Relaxed structures from a DFT study of these cases:
- the sublimation AlCl3(s) → AlCl3(g); layered structure, 2 formula units per primitive cell
- the sublimation 2 AlCl3(s) → Al2Cl6(g); layered structure, 2 formula units per primitive cell
- gaseous AlCl3 in the saturated vapor over solid AlCl3; layered structure, 2 formula units per primitive cell
- gaseous Al2Cl6 in the saturated vapor over solid AlCl3; layered structure, 2 formula units per primitive cell
- gaseous Al2Cl6, the dimer of AlCl3; 2 formula units per primitive cell

They can include metastable forms, forms that only their symmetry keeps from distorting, and reference structures, such as a clean host or a free molecule. Many lattices were held, and may come from another functional.

The crystal (AlCl3), relaxed in rev-vdW-DF2 with the lattice free:
{"group": "C2/m", "cell": {"a": 5.943, "b": 10.289, "c": 6.132, "beta": 108.43}, "sites": [["Al", "4g", 0, 0.1665, 0], ["Cl", "4i", 0.2177, 0, 0.2305], ["Cl", "8j", 0.2478, 0.1779, 0.7718]]}

A free molecule (1 Al and 3 Cl atoms), relaxed in rev-vdW-DF2:
4
pbc="F F F"
Cl 1.791 -0.953 0.451
Cl -0.086 1.363 -1.567
Cl -1.705 -0.409 1.116
Al 0 0 0

A free molecule (2 Al and 6 Cl atoms), relaxed in rev-vdW-DF2:
8
pbc="F F F"
Cl -2.036 -1.892 1.539
Cl 1.535 -2.526 1.165
Cl 2.036 1.892 -1.539
Cl -1.535 2.526 -1.165
Cl -0.289 -0.813 -1.382
Cl 0.289 0.813 1.382
Al -0.153 -1.351 0.827
Al 0.153 1.351 -0.827
